Relaxed crystal structures

Hf4Ta3CuC8 (R-3m), no spin, relaxed in r2SCAN:
{"group": "R-3m", "cell": {"a": 6.437, "c": 15.657}, "sites": [["Cu", "3a", 0, 0, 0], ["Ta", "9e", 0.5, 0, 0], ["Hf", "3b", 0, 0, 0.5], ["Hf", "9d", 0.5, 0, 0.5], ["C", "6c", 0, 0, 0.2525], ["C", "18h", 0.4955, 0.5045, 0.2524]]}

Hf4MoC5 (C2/m), relaxed in r2SCAN:
{"group": "C2/m", "cell": {"a": 10.738, "b": 3.236, "c": 7.919, "beta": 119.57}, "sites": [["Mo", "2a", 0, 0, 0], ["Hf", "4i", 0.199, 0, 0.8029], ["Hf", "4i", 0.3989, 0, 0.601], ["C", "4i", 0.197, 0, 0.293], ["C", "4i", 0.4035, 0, 0.0968], ["C", "2c", 0, 0, 0.5]]}

Hf12Mo3C14 (Cm), no spin, relaxed in r2SCAN:
{"group": "Cm", "cell": {"a": 10.766, "b": 9.701, "c": 7.92, "beta": 119.68}, "sites": [["Mo", "2a", 0, 0, 0], ["Mo", "4b", 0.0081, 0.3163, -0.0046], ["Hf", "2a", 0.1938, 0, 0.7986], ["Hf", "4b", 0.2039, 0.3323, 0.8056], ["Hf", "2a", 0.8003, 0, 0.1982], ["Hf", "4b", 0.7994, 0.3295, 0.2055], ["Hf", "2a", 0.4018, 0, 0.6073], ["Hf", "4b", 0.4007, 0.3327, 0.602], ["Hf", "2a", 0.6084, 0, 0.4122], ["Hf", "4b", 0.6014, 0.3325, 0.4002], ["C", "2a", 0.2001, 0, 0.2972], ["C", "4b", 0.1992, 0.3316, 0.2936], ["C", "2a", 0.8012, 0, 0.7031], ["C", "4b", 0.8067, 0.3336, 0.7134], ["C", "4b", 0.4059, 0.3312, 0.0994], ["C", "2a", 0.595, 0, 0.9083], ["C", "4b", 0.5995, 0.3322, 0.9052], ["C", "2a", 0.0054, 0, 0.507], ["C", "4b", 0.0016, 0.3343, 0.5]]}

Hf8W4C11 (P63/mmc), no spin, relaxed in r2SCAN:
{"group": "P6_3/mmc", "cell": {"a": 6.344, "c": 15.893}, "sites": [["W", "2b", 0, 0, 0.25], ["W", "6h", 0.5001, 0.0002, 0.25], ["Hf", "4f", "2/3", "1/3", 0.0843], ["Hf", "12k", 0.1698, 0.3396, 0.0875], ["C", "4f", "1/3", "2/3", 0.1703], ["C", "12k", 0.8332, 0.6664, 0.1713], ["C", "6g", 0.5, 0, 0]]}

HfW2C3 (P63/mmc), relaxed in r2SCAN:
{"group": "P6_3/mmc", "cell": {"a": 3.046, "c": 16.31}, "sites": [["Hf", "2a", 0, 0, 0], ["W", "4f", "2/3", "1/3", 0.1643], ["C", "4f", "1/3", "2/3", 0.0861], ["C", "2c", "1/3", "2/3", 0.25]]}

HfWC2 (P63/mmc), relaxed in r2SCAN:
{"group": "P6_3/mmc", "cell": {"a": 3.105, "c": 21.641}, "sites": [["Hf", "4f", "1/3", "2/3", 0.0637], ["W", "4e", 0, 0, 0.1856], ["C", "2a", 0, 0, 0], ["C", "4f", "2/3", "1/3", 0.1278], ["C", "2d", "2/3", "1/3", 0.25]]}

Hf2W3C5 (P63/mmc), relaxed in r2SCAN:
{"group": "P6_3/mmc", "cell": {"a": 3.064, "c": 27.343}, "sites": [["Hf", "4f", "1/3", "2/3", 0.0507], ["W", "4e", 0, 0, 0.1477], ["W", "2b", 0, 0, 0.25], ["C", "2a", 0, 0, 0], ["C", "4f", "2/3", "1/3", 0.1019], ["C", "4f", "2/3", "1/3", 0.1998]]}

Hf2Mo3C5 (P63/mmc), relaxed in r2SCAN:
{"group": "P6_3/mmc", "cell": {"a": 3.072, "c": 27.208}, "sites": [["Hf", "4f", "1/3", "2/3", 0.0508], ["Mo", "4e", 0, 0, 0.1478], ["Mo", "2b", 0, 0, 0.25], ["C", "2a", 0, 0, 0], ["C", "4f", "2/3", "1/3", 0.1023], ["C", "4f", "2/3", "1/3", 0.2001]]}

HfWC2 (R3m), relaxed in r2SCAN:
{"group": "R3m", "cell": {"a": 3.111, "c": 48.342}, "sites": [["Hf", "3a", 0, 0, 0.3618], ["Hf", "3a", 0, 0, 0.5285], ["Hf", "3a", 0, 0, 0.6381], ["W", "3a", 0, 0, 0.0828], ["W", "3a", 0, 0, 0.1404], ["W", "3a", 0, 0, 0.9169], ["C", "3a", 0, 0, -0.0001], ["C", "3a", 0, 0, 0.7237], ["C", "3a", 0, 0, 0.7784], ["C", "3a", 0, 0, 0.8333], ["C", "3a", 0, 0, 0.2238], ["C", "3a", 0, 0, 0.2762]]}

HfWC2 (R3m), relaxed in r2SCAN:
{"group": "R3m", "cell": {"a": 3.109, "c": 16.348}, "sites": [["Hf", "3a", 0, 0, 0], ["W", "3a", 0, 0, 0.8237], ["C", "3a", 0, 0, 0.4141], ["C", "3a", 0, 0, 0.5726]]}
